Relaxed point defects in Zn2SiO4 (Pbca)

Each is one defect in a periodic cell, named by the atoms that it adds and removes. Nearby atoms may have rearranged, and its site needn't be the most stable one. Unless it was free, the lattice is the bulk crystal's, which may come from another functional.

Ru in place of one Si atom (O64RuSi15Zn32, charge -3, atomic moments summing to 1 μB), loosely relaxed in r2SCAN:
112
Lattice="-6.1083 0 -9.6763 -6.1083 0 9.6763 -6.1083 10.9044 0" pbc="T T T"
Si -11.411 9.523 -8.489
Zn -9.5 7.168 -7.812
O -11.212 8.171 -7.56
O -9.726 5.283 -7.391
O -11.632 10.741 -7.42
O -7.126 2.697 -6.905
Zn -8.829 1.738 -6.646
Si -6.912 4.055 -5.968
Zn -10.036 4.74 -5.559
Zn -11.258 10.183 -5.604
O -5.583 3.86 -5.053
O -13.118 9.83 -5.069
O -8.197 4.311 -4.989
O -9.604 9.399 -5.019
O -8.711 1.475 -4.671
O -5.177 1.059 -4.626
O -10.078 6.489 -4.577
O -12.697 6.879 -4.6
Zn -7.048 0.715 -4.093
Zn -8.154 6.157 -3.966
Si -10 1.289 -3.682
Si -3.888 1.344 -3.676
Si -11.384 6.766 -3.651
Zn -5.725 3.756 -3.062
Zn -11.862 3.7 -3.035
Zn -9.492 9.125 -3.047
O -11.188 8.147 -2.761
O -9.767 0.03 -2.668
O -10.189 2.635 -2.725
O -4.076 2.657 -2.698
O -3.644 0.112 -2.632
O -5.399 5.533 -2.57
O -11.554 5.561 -2.553
O -6.656 0.176 -2.273
O -7.145 2.706 -2.152
O -8.599 5.623 -2.142
O -14.189 8.186 -1.917
O -8.218 8.217 -1.918
Zn -8.81 3.714 -1.816
Zn -6.471 9.138 -1.797
Zn -12.551 9.197 -1.835
Si -6.966 1.373 -1.2
Si -14.334 6.803 -1.045
Si -8.348 6.827 -1.047
Zn -10.133 0.597 -0.853
Zn -5.152 6.417 -0.882
Zn -4.013 0.784 -0.83
Zn -11.223 6.122 -0.716
O -8.285 1.061 -0.303
O -2.159 1.097 -0.233
O -11.764 1.436 -0.202
O -5.683 1.541 -0.206
O -7.02 6.557 -0.154
O -13.026 6.545 -0.102
O -15.627 6.856 -0.062
O -9.62 6.901 -0.034
O -12.706 9.58 0.105
O -10.108 9.915 0.126
O -8.617 3.894 0.151
O -2.553 3.949 0.21
O -11.244 4.31 0.243
O -5.157 4.426 0.233
O -6.601 9.438 0.219
O -16.214 9.808 0.262
Zn -8.278 10.182 0.738
Zn -13.108 4.739 0.811
Zn -6.996 4.798 0.778
Zn -14.374 10.211 0.783
Si -9.916 3.986 1.14
Si -11.401 9.619 1.072
Si -3.873 4.12 1.16
Zn -11.88 1.704 1.772
Zn -5.774 1.788 1.768
O -11.273 8.253 1.896
O -10.149 2.589 1.977
O -4.075 2.74 2.061
Zn -9.672 7.097 2.061
O -9.583 5.115 2.24
O -11.597 10.819 2.18
O -12.843 5.267 2.639
O -6.658 5.294 2.647
O -14.714 10.783 2.613
O -8.521 10.779 2.573
O -14.228 8.255 2.678
O -7.117 2.741 2.8
O -8.137 8.205 2.762
Zn -8.802 1.758 3.078
Zn -12.539 7.193 3.15
Zn -6.495 7.172 3.112
Si -6.927 4.102 3.734
Si -14.424 9.551 3.66
Si -8.314 9.568 3.661
O -10.673 6.847 3.857
Zn -11.294 10.181 4.001
Zn -10.045 4.895 4.17
O -9.615 9.546 4.624
O -13.135 9.929 4.566
O -5.598 3.944 4.68
O -8.2 4.345 4.696
O -5.197 1.082 5.048
O -8.698 1.497 5.033
O -12.933 7.224 5.067
Zn -7.033 0.724 5.62
Zn -8.44 6.356 5.69
Ru -10.929 6.824 5.731
Zn -9.58 8.891 6.589
O -6.742 0.123 7.446
O -11.127 8.035 7.483
O -7.141 2.696 7.583
O -8.35 5.582 7.557
Zn -8.824 3.759 7.88
Si -6.963 1.346 8.509

Ru in place of one Si atom (O64RuSi15Zn32, charge -1, atomic moments summing to 0.9 μB), relaxed in r2SCAN:
112
Lattice="-6.1083 0 -9.6763 -6.1083 0 9.6763 -6.1083 10.9044 0" pbc="T T T"
Si -11.396 9.556 -8.505
Zn -9.48 7.176 -7.852
O -11.182 8.181 -7.62
O -9.71 5.29 -7.419
O -11.631 10.755 -7.414
O -7.134 2.749 -6.915
Zn -8.828 1.767 -6.626
Si -6.882 4.102 -5.997
Zn -9.983 4.804 -5.56
Zn -11.314 10.199 -5.584
O -5.562 3.935 -5.051
O -8.137 4.4 -5.001
O -9.646 9.42 -5.018
O -13.165 9.831 -5.026
O -8.73 1.496 -4.657
O -12.545 6.949 -4.733
O -5.23 1.08 -4.612
O -9.933 6.536 -4.544
Zn -7.086 0.705 -4.039
Zn -8.002 6.188 -3.94
Si -10.032 1.343 -3.685
Si -3.918 1.372 -3.696
Si -11.292 6.808 -3.7
Zn -11.876 3.695 -3.084
Zn -5.777 3.734 -3.042
Zn -9.52 9.184 -3.04
O -4.091 2.726 -2.776
O -10.211 2.692 -2.746
O -11.638 5.582 -2.666
O -11.177 8.15 -2.748
O -9.811 0.116 -2.627
O -3.663 0.163 -2.622
O -5.707 5.519 -2.425
O -6.689 0.125 -2.226
O -8.62 5.647 -2.163
O -7.173 2.664 -2.147
O -14.265 8.222 -2.058
O -8.211 8.208 -1.99
Zn -8.804 3.739 -1.859
Zn -12.568 9.148 -1.81
Zn -6.529 9.213 -1.755
Si -6.97 1.348 -1.178
Si -14.495 6.842 -1.205
Si -8.399 6.852 -1.068
Zn -10.137 0.689 -0.796
Zn -4.013 0.72 -0.791
Zn -11.276 6.109 -0.816
Zn -5.258 6.424 -0.762
O -13.158 6.419 -0.385
O -8.269 1.048 -0.247
O -2.176 1.119 -0.205
O -11.792 1.493 -0.19
O -5.672 1.506 -0.203
O -7.126 6.595 -0.086
O -15.691 6.916 -0.114
O -9.709 6.938 -0.101
O -8.674 3.892 0.115
O -2.612 4.012 0.131
O -11.298 4.323 0.179
O -5.204 4.449 0.245
O -12.688 9.38 0.174
O -6.61 9.476 0.229
O -16.209 9.852 0.237
O -10.096 9.851 0.205
Zn -7.055 4.756 0.742
Zn -13.152 4.742 0.756
Zn -14.339 10.186 0.755
Zn -8.267 10.23 0.814
Si -9.98 4.007 1.082
Si -3.901 4.125 1.139
Si -11.384 9.523 1.144
Zn -11.902 1.712 1.787
Zn -5.736 1.725 1.765
O -10.177 2.648 2.001
O -4.064 2.736 2.026
Zn -9.539 7.096 1.964
O -11.184 8.187 2.077
O -9.687 5.175 2.169
O -11.644 10.745 2.208
O -12.771 5.301 2.584
O -6.715 5.275 2.609
O -14.685 10.729 2.595
O -8.601 10.779 2.649
O -8.128 8.231 2.749
O -7.1 2.691 2.765
O -14.228 8.177 2.78
Zn -8.801 1.706 3.011
Zn -6.473 7.174 2.963
Zn -12.52 7.184 3.094
Si -6.869 4.046 3.674
Si -14.447 9.532 3.685
Si -8.357 9.55 3.711
Zn -9.983 4.635 4.018
Zn -11.313 10.195 4.045
O -9.744 6.562 4.481
O -5.542 3.954 4.619
O -13.162 9.861 4.627
O -8.137 4.274 4.676
O -9.666 9.44 4.686
O -5.225 1.087 5.047
O -8.738 1.484 4.987
O -12.595 7.078 5.004
Zn -8.095 6.156 5.469
Zn -7.077 0.72 5.605
Ru -10.944 6.7 5.985
Zn -9.69 9.08 6.691
O -8.824 5.747 7.286
O -6.772 0.189 7.447
O -11.188 8.066 7.507
O -7.179 2.773 7.602
Zn -8.869 3.817 7.833
Si -6.995 1.407 8.52

Ru in place of one Si atom (O64RuSi15Zn32, charge +1, atomic moments summing to 0.9 μB), loosely relaxed in r2SCAN:
112
Lattice="-6.1083 0 -9.6763 -6.1083 0 9.6763 -6.1083 10.9044 0" pbc="T T T"
Si -11.402 9.55 -8.521
Zn -9.561 7.203 -7.857
O -11.226 8.196 -7.595
O -11.635 10.77 -7.452
O -9.717 5.315 -7.448
O -7.029 2.757 -6.761
Zn -8.771 1.768 -6.598
Si -6.936 4.185 -5.961
Zn -10.104 4.737 -5.646
Zn -11.293 10.227 -5.62
O -13.139 9.83 -5.055
O -8.249 4.417 -5.039
O -9.642 9.431 -5.021
O -5.647 4.367 -4.907
O -10.132 6.542 -4.671
O -12.702 6.958 -4.67
O -5.201 1.136 -4.625
O -8.697 1.488 -4.638
Zn -7.053 0.68 -4.042
Zn -8.371 6.153 -4.02
Si -10.001 1.323 -3.673
Si -3.871 1.349 -3.704
Si -11.405 6.82 -3.7
Zn -5.762 3.572 -2.972
Zn -11.85 3.684 -3.043
Zn -9.51 9.161 -3.047
O -4.042 2.71 -2.784
O -11.182 8.149 -2.757
O -10.199 2.661 -2.722
O -9.756 0.086 -2.626
O -3.639 0.139 -2.631
O -11.644 5.588 -2.642
O -5.521 5.43 -2.413
O -6.679 0.118 -2.223
O -8.552 5.561 -2.205
O -7.179 2.651 -2.089
O -14.241 8.137 -2.092
O -8.126 8.124 -2.121
Zn -8.836 3.674 -1.771
Zn -12.57 9.146 -1.807
Zn -6.457 9.149 -1.794
Si -8.331 6.803 -1.153
Si -6.956 1.314 -1.144
Si -14.435 6.808 -1.142
Zn -10.114 0.656 -0.8
Zn -3.984 0.695 -0.799
Zn -11.283 6.154 -0.813
Zn -5.184 6.273 -0.68
O -8.26 1.042 -0.215
O -2.138 1.09 -0.221
O -11.742 1.488 -0.151
O -5.639 1.488 -0.195
O -13.121 6.525 -0.215
O -7.05 6.538 -0.183
O -9.644 6.943 -0.205
O -15.711 6.954 -0.144
O -8.677 3.934 0.187
O -2.569 3.944 0.192
O -11.28 4.363 0.195
O -5.173 4.396 0.236
O -12.686 9.413 0.166
O -6.592 9.425 0.175
O -16.205 9.804 0.218
O -10.07 9.834 0.199
Zn -13.129 4.721 0.736
Zn -7.026 4.732 0.79
Zn -14.353 10.17 0.782
Zn -8.227 10.234 0.797
Si -9.981 4.115 1.141
Si -11.377 9.561 1.126
Si -3.87 4.099 1.163
Zn -5.716 1.733 1.777
Zn -11.837 1.755 1.822
Zn -9.485 7.228 1.755
O -11.18 8.201 2.043
O -4.049 2.751 2.1
O -10.189 2.827 2.176
O -9.731 5.352 2.18
O -11.627 10.759 2.208
O -12.821 5.322 2.568
O -6.678 5.295 2.628
O -14.699 10.773 2.6
O -8.577 10.788 2.628
O -7.101 2.729 2.73
O -14.285 8.24 2.708
O -8.131 8.226 2.724
Zn -12.653 7.214 2.761
Zn -8.773 1.733 3.019
Zn -6.488 7.189 3.037
Si -6.89 4.057 3.674
Si -14.451 9.57 3.678
Si -8.333 9.555 3.681
Zn -9.971 4.595 3.942
Zn -11.284 10.213 4.04
O -8.188 4.302 4.636
O -9.645 9.386 4.64
O -13.141 9.833 4.605
O -5.605 3.932 4.663
O -12.942 7.09 4.876
O -8.684 1.469 4.995
O -9.888 6.448 4.959
O -5.192 1.065 5.058
Zn -7.038 0.688 5.635
Zn -8.104 6.031 5.691
Ru -11.499 6.535 5.806
Zn -9.548 9.09 6.605
O -11.191 8.059 6.987
O -6.676 0.134 7.467
O -8.594 5.573 7.485
O -7.122 2.697 7.596
Zn -8.801 3.682 7.913
Si -6.929 1.352 8.536

Ru in place of one Si atom (O64RuSi15Zn32, charge +3, atomic moments summing to 0.9 μB), loosely relaxed in r2SCAN:
112
Lattice="-6.1083 0 -9.6763 -6.1083 0 9.6763 -6.1083 10.9044 0" pbc="T T T"
Si -11.379 9.563 -8.492
Zn -9.615 7.173 -7.788
O -11.235 8.204 -7.567
O -9.77 5.289 -7.449
O -11.585 10.779 -7.416
O -7.064 2.784 -6.809
Zn -8.783 1.763 -6.583
Si -6.969 4.219 -6.01
Zn -10.174 4.699 -5.655
Zn -11.252 10.188 -5.593
O -8.279 4.451 -5.08
O -9.585 9.392 -5.022
O -13.11 9.825 -5.029
O -5.68 4.342 -4.941
O -5.174 1.141 -4.65
O -10.2 6.531 -4.689
O -8.679 1.508 -4.623
O -12.761 6.978 -4.64
Zn -7.021 0.699 -4.065
Zn -8.463 6.118 -4.046
Si -10.001 1.368 -3.678
Si -3.851 1.368 -3.72
Si -11.444 6.853 -3.69
Zn -5.799 3.561 -3.09
Zn -11.867 3.724 -3.02
Zn -9.504 9.194 -3.041
Zn -15.451 9.259 -3.025
O -10.206 2.72 -2.756
O -4.048 2.766 -2.849
O -11.178 8.188 -2.772
O -9.769 0.161 -2.589
O -3.627 0.176 -2.629
O -11.692 5.636 -2.612
O -5.474 5.549 -2.487
O -6.7 0.156 -2.228
O -8.511 5.57 -2.225
O -7.146 2.714 -2.064
O -8.099 8.139 -2.114
O -14.226 8.179 -2.01
Zn -8.838 3.684 -1.78
Zn -12.516 9.2 -1.794
Zn -6.564 9.272 -1.707
Si -8.318 6.804 -1.159
Si -6.94 1.354 -1.139
Si -14.442 6.834 -1.086
Zn -10.105 0.707 -0.751
Zn -3.962 0.733 -0.795
Zn -11.283 6.139 -0.792
Zn -5.186 6.186 -0.55
O -8.243 1.079 -0.201
O -2.122 1.118 -0.194
O -5.626 1.49 -0.184
O -7.031 6.514 -0.201
O -9.629 6.928 -0.209
O -11.737 1.52 -0.119
O -13.146 6.542 -0.095
O -15.746 6.973 -0.126
O -8.703 3.927 0.178
O -2.621 3.939 0.176
O -5.207 4.35 0.236
O -11.286 4.353 0.19
O -12.658 9.411 0.177
O -6.588 9.447 0.224
O -16.193 9.824 0.229
O -10.035 9.863 0.164
Zn -13.128 4.51 0.729
Zn -7.062 4.685 0.811
Zn -14.328 10.194 0.755
Zn -8.225 10.274 0.836
Si -9.989 4.119 1.145
Si -11.323 9.588 1.109
Si -3.902 4.065 1.175
Zn -5.735 1.715 1.793
Zn -9.464 7.215 1.77
Zn -11.841 1.742 1.864
Zn -12.755 7.168 1.965
O -11.147 8.201 1.984
O -4.07 2.733 2.123
O -10.184 2.84 2.22
O -9.755 5.345 2.2
O -11.572 10.756 2.217
O -12.837 5.326 2.507
O -6.709 5.291 2.629
O -14.597 10.703 2.61
O -7.139 2.728 2.715
O -14.255 8.135 2.727
O -8.575 10.778 2.673
O -8.129 8.213 2.753
Zn -8.764 1.653 3.001
Zn -6.492 7.177 3.06
Si -6.948 4.052 3.668
Si -14.386 9.479 3.677
Si -8.303 9.539 3.709
Zn -10.052 4.359 3.865
Zn -11.232 10.194 4.033
O -8.277 4.314 4.607
O -13.079 9.738 4.635
O -5.687 3.938 4.686
O -9.605 9.358 4.703
O -5.175 1.052 5.043
O -8.653 1.459 4.986
O -9.958 6.548 4.992
O -12.909 7.058 5.028
Zn -7.016 0.656 5.603
Zn -8.08 5.937 5.706
Ru -11.438 6.753 5.878
O -11.208 8.22 6.911
O -6.667 0.206 7.466
O -8.598 5.616 7.514
O -7.121 2.768 7.656
Zn -8.834 3.69 7.905
Si -6.922 1.408 8.562

Au in place of one Si atom (AuO64Si15Zn32, charge -1), loosely relaxed in r2SCAN:
112
Lattice="-6.1083 0 -9.6763 -6.1083 0 9.6763 -6.1083 10.9044 0" pbc="T T T"
Si -11.357 9.55 -8.477
Zn -9.501 7.168 -7.89
O -11.167 8.181 -7.582
O -9.741 5.294 -7.469
O -11.584 10.751 -7.397
O -7.109 2.689 -6.882
Zn -8.821 1.8 -6.601
Si -6.921 4.111 -6.015
Zn -10.106 4.732 -5.65
Zn -11.251 10.188 -5.57
O -8.278 4.251 -5.103
O -5.6 3.918 -5.049
O -9.585 9.396 -5.002
O -13.109 9.857 -5.024
O -12.658 6.981 -4.68
O -5.185 1.073 -4.623
O -8.722 1.473 -4.637
O -10.066 6.481 -4.607
Zn -7.04 0.75 -4.051
Zn -8.234 5.986 -3.965
Si -10.017 1.365 -3.661
Si -3.902 1.387 -3.679
Si -11.373 6.81 -3.693
Zn -11.882 3.73 -3.043
Zn -5.792 3.813 -3.043
Zn -9.462 9.19 -3.019
O -10.205 2.733 -2.757
O -4.119 2.758 -2.788
O -11.137 8.165 -2.769
O -9.769 0.174 -2.569
O -3.658 0.179 -2.598
O -11.696 5.616 -2.623
O -6.158 5.634 -2.424
O -6.691 0.15 -2.222
O -7.164 2.7 -2.112
O -8.807 5.663 -2.125
O -14.154 8.155 -2.081
O -8.106 8.193 -2.028
Zn -8.822 3.734 -1.784
Zn -12.505 9.175 -1.799
Zn -6.381 9.141 -1.709
Si -6.951 1.37 -1.161
Si -14.419 6.793 -1.19
Si -8.376 6.864 -1.073
Zn -3.997 0.72 -0.756
Zn -11.215 6.149 -0.8
Zn -5.205 6.34 -0.827
Zn -10.102 0.706 -0.735
O -13.108 6.438 -0.287
O -8.239 1.07 -0.21
O -2.148 1.072 -0.201
O -11.774 1.468 -0.165
O -5.654 1.518 -0.181
O -15.668 6.884 -0.15
O -7.085 6.601 -0.113
O -9.663 7.025 -0.077
O -2.604 3.938 0.109
O -11.218 4.305 0.102
O -8.618 3.925 0.173
O -5.176 4.444 0.169
O -12.666 9.421 0.174
O -6.56 9.46 0.241
O -10.074 9.858 0.231
O -16.162 9.838 0.269
Zn -13.098 4.61 0.624
Zn -7.006 4.802 0.768
Zn -14.308 10.208 0.807
Zn -8.231 10.202 0.837
Si -9.955 4.03 1.101
Si -3.888 4.112 1.104
Si -11.374 9.558 1.158
Zn -11.881 1.712 1.824
Zn -5.769 1.758 1.797
O -10.161 2.663 1.997
O -4.086 2.756 2.036
Zn -9.531 7.161 1.985
O -11.203 8.216 2.089
O -9.75 5.239 2.167
O -11.625 10.774 2.231
O -12.802 5.176 2.428
O -6.707 5.316 2.626
O -14.233 8.202 2.703
O -8.102 8.284 2.741
O -14.615 10.76 2.654
O -8.583 10.807 2.655
O -7.144 2.741 2.775
Zn -12.604 7.085 2.812
Zn -6.466 7.208 3.033
Zn -8.821 1.737 3.062
Si -6.961 4.1 3.694
Si -14.397 9.511 3.689
Si -8.31 9.595 3.723
Zn -10.119 4.838 4.035
Zn -11.254 10.197 4.055
O -9.877 6.793 4.487
O -8.261 4.381 4.63
O -12.805 6.348 4.601
O -13.092 9.74 4.647
O -5.653 3.962 4.66
O -9.593 9.495 4.733
O -8.691 1.48 5.037
O -5.214 1.065 5.083
Zn -8.282 6.264 5.515
Zn -7.056 0.648 5.635
Au -11.439 6.903 5.897
Zn -9.458 9.195 6.71
O -8.671 5.646 7.351
O -6.722 0.112 7.472
O -10.897 8.114 7.48
O -7.148 2.7 7.601
Zn -8.822 3.749 7.809
Si -6.962 1.343 8.53

Au in place of one Si atom (AuO64Si15Zn32, charge +1), loosely relaxed in r2SCAN:
112
Lattice="-6.1083 0 -9.6763 -6.1083 0 9.6763 -6.1083 10.9044 0" pbc="T T T"
Si -11.412 9.584 -8.527
Zn -9.621 7.151 -7.874
O -11.225 8.206 -7.65
O -9.74 5.287 -7.453
O -11.581 10.763 -7.412
O -7.193 2.778 -6.961
Zn -8.884 1.778 -6.59
Si -6.895 4.144 -6.064
Zn -10.046 4.801 -5.607
Zn -11.314 10.156 -5.584
O -5.581 3.893 -5.134
O -8.136 4.504 -5.07
O -9.638 9.357 -5.055
O -13.173 9.801 -5.004
O -12.606 6.921 -4.721
O -5.227 1.048 -4.619
O -8.737 1.499 -4.619
O -9.989 6.524 -4.545
Zn -7.092 0.667 -4.035
Zn -8.143 6.131 -3.92
Si -3.899 1.334 -3.719
O -6.051 6.3 -3.74
Si -11.352 6.81 -3.688
Si -10.028 1.347 -3.627
Zn -5.787 3.574 -3.198
Zn -11.91 3.735 -3.08
Zn -9.556 9.176 -3.08
O -4.071 2.709 -2.824
O -11.203 8.168 -2.773
O -10.237 2.733 -2.745
O -3.651 0.143 -2.629
O -5.654 5.45 -2.635
O -11.663 5.615 -2.609
O -9.758 0.234 -2.468
O -6.703 0.13 -2.21
O -7.165 2.666 -2.167
O -8.637 5.61 -2.137
O -8.239 8.15 -2.086
O -14.226 8.22 -1.889
Zn -8.804 3.714 -1.849
Zn -12.525 9.176 -1.801
Zn -15.812 9.331 -1.83
Zn -6.726 9.311 -1.702
Si -6.941 1.37 -1.177
Si -14.405 6.792 -1.102
Si -8.402 6.845 -1.08
Zn -5.25 6.466 -0.966
Zn -3.984 0.745 -0.809
Zn -11.233 6.073 -0.785
Zn -10.098 1.041 -0.686
O -8.224 1.1 -0.199
O -2.182 1.15 -0.162
O -5.64 1.531 -0.218
O -7.051 6.613 -0.204
O -15.736 6.923 -0.173
O -11.83 1.533 -0.124
O -13.122 6.48 -0.094
O -9.674 6.942 -0.075
O -8.607 3.878 0.107
O -2.602 4.012 0.106
O -11.228 4.274 0.136
O -5.167 4.478 0.127
O -12.679 9.397 0.198
O -16.215 9.879 0.167
O -10.068 9.888 0.185
O -6.65 9.529 0.25
Zn -13.075 4.425 0.716
Zn -6.997 4.799 0.704
Zn -14.312 10.256 0.769
Zn -8.288 10.289 0.91
Si -9.914 3.97 1.069
Si -3.907 4.132 1.088
Si -11.344 9.587 1.13
Zn -5.747 1.767 1.743
Zn -11.898 1.717 1.874
O -10.132 2.585 1.941
Zn -12.778 7.135 1.916
O -4.077 2.76 2.002
O -11.186 8.219 2.03
O -9.665 5.142 2.143
Zn -9.563 7.078 2.055
O -11.616 10.789 2.204
O -12.735 5.291 2.49
O -6.701 5.273 2.584
O -14.627 10.673 2.608
O -14.271 8.077 2.749
O -8.112 8.248 2.726
O -7.112 2.689 2.767
O -8.707 10.756 2.762
Zn -8.778 1.665 3.009
Zn -6.488 7.167 2.981
Si -6.901 4.055 3.66
Si -14.424 9.442 3.668
Si -8.366 9.493 3.758
Zn -10.031 4.643 3.983
Zn -11.307 10.228 4.021
O -9.737 6.582 4.269
O -5.583 3.958 4.628
O -8.187 4.297 4.643
O -13.133 9.699 4.64
O -9.709 9.292 4.745
O -8.714 1.422 4.97
O -5.208 1.012 5.108
Zn -8.186 6.135 5.502
Zn -7.079 0.635 5.599
Au -10.757 7.672 5.558
O -8.537 5.686 7.386
O -11.293 8.331 7.432
O -6.794 0.249 7.464
O -7.164 2.813 7.652
Zn -8.875 3.795 7.806
Si -7.011 1.444 8.552

Au in place of one Si atom (AuO64Si15Zn32, charge +3, atomic moments summing to 1.8 μB), loosely relaxed in r2SCAN:
112
Lattice="-6.1083 0 -9.6763 -6.1083 0 9.6763 -6.1083 10.9044 0" pbc="T T T"
Si -11.407 9.565 -8.538
Zn -9.606 7.162 -7.829
O -11.239 8.182 -7.659
O -9.752 5.287 -7.466
O -11.582 10.748 -7.426
O -7.173 2.778 -6.937
Zn -8.855 1.761 -6.581
Si -6.924 4.164 -6.074
Zn -10.111 4.768 -5.642
Zn -11.311 10.163 -5.588
O -5.626 4.026 -5.078
O -8.185 4.5 -5.099
O -9.636 9.367 -5.048
O -13.179 9.785 -5.018
O -12.655 6.946 -4.7
O -5.24 1.077 -4.621
O -8.732 1.495 -4.622
O -10.067 6.537 -4.623
Zn -7.103 0.638 -4.039
Zn -8.297 6.097 -4.003
Si -3.899 1.341 -3.728
Si -11.379 6.836 -3.699
Si -10.024 1.367 -3.629
O -5.947 6.312 -3.6
Zn -5.844 3.469 -3.226
Zn -11.911 3.74 -3.072
Zn -9.543 9.186 -3.078
O -4.088 2.732 -2.845
O -10.244 2.755 -2.758
O -11.185 8.173 -2.768
O -3.646 0.155 -2.634
O -5.557 5.489 -2.613
O -11.674 5.63 -2.627
O -9.728 0.278 -2.454
O -6.714 0.134 -2.207
O -8.55 5.569 -2.201
O -8.161 8.109 -2.171
O -7.177 2.685 -2.126
O -14.217 8.203 -1.923
Zn -8.844 3.696 -1.826
Zn -12.511 9.186 -1.8
Zn -15.716 9.401 -1.784
Zn -6.729 9.323 -1.701
Si -6.938 1.365 -1.162
Si -8.347 6.812 -1.16
Si -14.404 6.799 -1.104
Zn -3.974 0.738 -0.808
Zn -11.249 6.095 -0.801
Zn -10.082 1.073 -0.674
Zn -5.181 6.241 -0.684
O -7.014 6.541 -0.258
O -8.214 1.101 -0.172
O -2.169 1.156 -0.156
O -5.626 1.532 -0.221
O -9.625 6.932 -0.172
O -15.735 6.967 -0.171
O -11.812 1.543 -0.107
O -13.129 6.481 -0.101
O -8.658 3.887 0.119
O -2.62 3.995 0.114
O -11.255 4.309 0.137
O -5.19 4.42 0.172
O -12.673 9.387 0.19
O -6.649 9.487 0.236
O -16.206 9.868 0.164
O -10.052 9.87 0.161
Zn -13.096 4.441 0.706
Zn -7.049 4.715 0.762
Zn -14.29 10.256 0.793
Zn -8.273 10.31 0.885
Si -9.961 4.012 1.085
Si -3.897 4.092 1.121
Si -11.33 9.577 1.11
Zn -5.748 1.759 1.737
Zn -11.89 1.709 1.887
Zn -9.528 7.111 1.854
Zn -12.776 7.15 1.909
O -10.166 2.672 2.033
O -4.074 2.741 2.043
O -11.158 8.201 1.999
O -9.696 5.212 2.14
O -11.61 10.783 2.175
O -12.757 5.306 2.484
O -6.717 5.271 2.594
O -14.625 10.676 2.619
O -7.129 2.696 2.732
O -8.697 10.728 2.747
O -14.255 8.079 2.766
O -8.16 8.174 2.77
Zn -8.788 1.656 2.999
Zn -6.481 7.159 3.008
Si -6.924 4.037 3.654
Si -14.416 9.449 3.681
Si -8.362 9.472 3.74
Zn -10.035 4.575 3.938
Zn -11.336 10.31 3.999
O -9.745 6.54 4.433
O -5.623 3.944 4.635
O -8.222 4.28 4.631
O -9.745 9.304 4.709
O -13.122 9.699 4.652
O -8.713 1.434 4.966
O -5.214 1.033 5.12
Zn -7.087 0.649 5.618
Zn -8.112 6.035 5.577
Au -10.708 7.731 5.564
O -11.237 8.62 7.199
O -8.588 5.661 7.419
O -6.777 0.253 7.479
O -7.155 2.812 7.657
Zn -8.87 3.74 7.83
Si -6.991 1.452 8.568

Au in place of one Si atom (AuO64Si15Zn32, charge -3), loosely relaxed in r2SCAN:
112
Lattice="-6.1083 0 -9.6763 -6.1083 0 9.6763 -6.1083 10.9044 0" pbc="T T T"
Si -11.398 9.524 -8.492
Zn -9.607 7.122 -8.024
O -11.219 8.161 -7.588
O -9.752 5.264 -7.461
O -11.616 10.738 -7.418
O -7.111 2.693 -6.91
Zn -8.816 1.744 -6.577
Si -6.87 4.058 -6.006
Zn -9.984 4.844 -5.565
Zn -11.132 10.197 -5.624
O -5.549 3.867 -5.08
O -13.02 9.837 -5.053
O -8.125 4.411 -5.034
O -7.592 7.688 -4.921
O -9.621 9.271 -4.937
O -5.158 1.061 -4.626
O -8.632 1.515 -4.613
O -12.649 6.956 -4.64
O -10.077 6.456 -4.497
Zn -6.996 0.672 -4.03
Zn -7.897 6.093 -3.805
Si -3.881 1.367 -3.671
Si -9.947 1.388 -3.648
Si -11.382 6.775 -3.625
Zn -11.846 3.731 -3.073
Zn -5.79 3.735 -3.013
Zn -9.528 9.116 -2.997
O -10.157 2.76 -2.757
O -6.18 5.533 -2.79
O -4.127 2.697 -2.72
O -11.205 8.115 -2.668
O -3.644 0.14 -2.62
O -9.713 0.187 -2.566
O -11.745 5.59 -2.547
O -6.698 0.093 -2.205
O -7.187 2.606 -2.073
O -8.84 5.687 -2.086
O -14.258 8.116 -2.07
O -8.228 8.246 -1.881
Zn -8.755 3.768 -1.79
Zn -12.607 9.121 -1.771
Zn -6.523 9.253 -1.774
Zn -5.319 6.553 -1.396
Si -14.495 6.745 -1.185
Si -6.972 1.285 -1.111
Si -8.415 6.86 -1.012
Zn -3.979 0.725 -0.799
Zn -10.063 0.632 -0.708
Zn -11.239 6.141 -0.731
O -15.84 6.813 -0.278
O -2.133 1.105 -0.209
O -5.649 1.438 -0.166
O -11.74 1.462 -0.172
O -13.194 6.438 -0.234
O -7.022 6.572 -0.222
O -8.225 0.97 -0.126
O -9.655 6.932 0.038
O -8.586 3.91 0.184
O -2.573 3.919 0.168
O -5.167 4.249 0.182
O -11.216 4.295 0.199
O -12.669 9.447 0.174
O -6.596 9.475 0.225
O -10.056 9.862 0.17
O -16.188 9.779 0.271
Zn -13.093 4.611 0.702
Zn -6.918 4.827 0.687
Zn -8.249 10.208 0.817
Zn -14.348 10.034 0.996
Si -9.903 3.986 1.136
Si -3.894 4.053 1.132
Si -11.342 9.542 1.111
Zn -11.836 1.702 1.812
Zn -5.733 1.704 1.801
O -11.184 8.15 1.939
O -10.095 2.587 1.993
O -4.043 2.694 2.073
O -9.698 5.15 2.238
Zn -9.554 7.084 2.172
O -11.53 10.724 2.232
O -14.287 8.244 2.415
O -12.781 5.214 2.527
O -6.7 5.271 2.603
Zn -12.708 7.125 2.679
O -8.52 10.783 2.654
O -7.093 2.666 2.819
O -8.07 8.248 2.766
O -14.743 10.59 2.798
Zn -8.749 1.574 3.049
Zn -6.449 7.149 3.077
Si -6.894 4.056 3.688
Si -8.237 9.573 3.726
Si -14.329 9.212 3.859
Zn -10.025 4.729 4.113
Zn -11.227 10.14 4.09
O -9.75 6.648 4.512
O -5.561 3.964 4.631
O -13.076 10.016 4.595
O -8.154 4.332 4.676
O -9.512 9.511 4.74
Au -11.649 7.325 4.895
O -5.114 1.101 5.064
O -8.688 1.57 5.061
Zn -7.003 0.787 5.57
Zn -8.23 6.209 5.582
Zn -9.627 9.138 6.722
O -11.195 8.245 7.273
O -6.733 0.221 7.425
O -8.656 5.574 7.37
O -7.112 2.776 7.649
Zn -8.845 3.715 7.873
Si -6.94 1.393 8.532
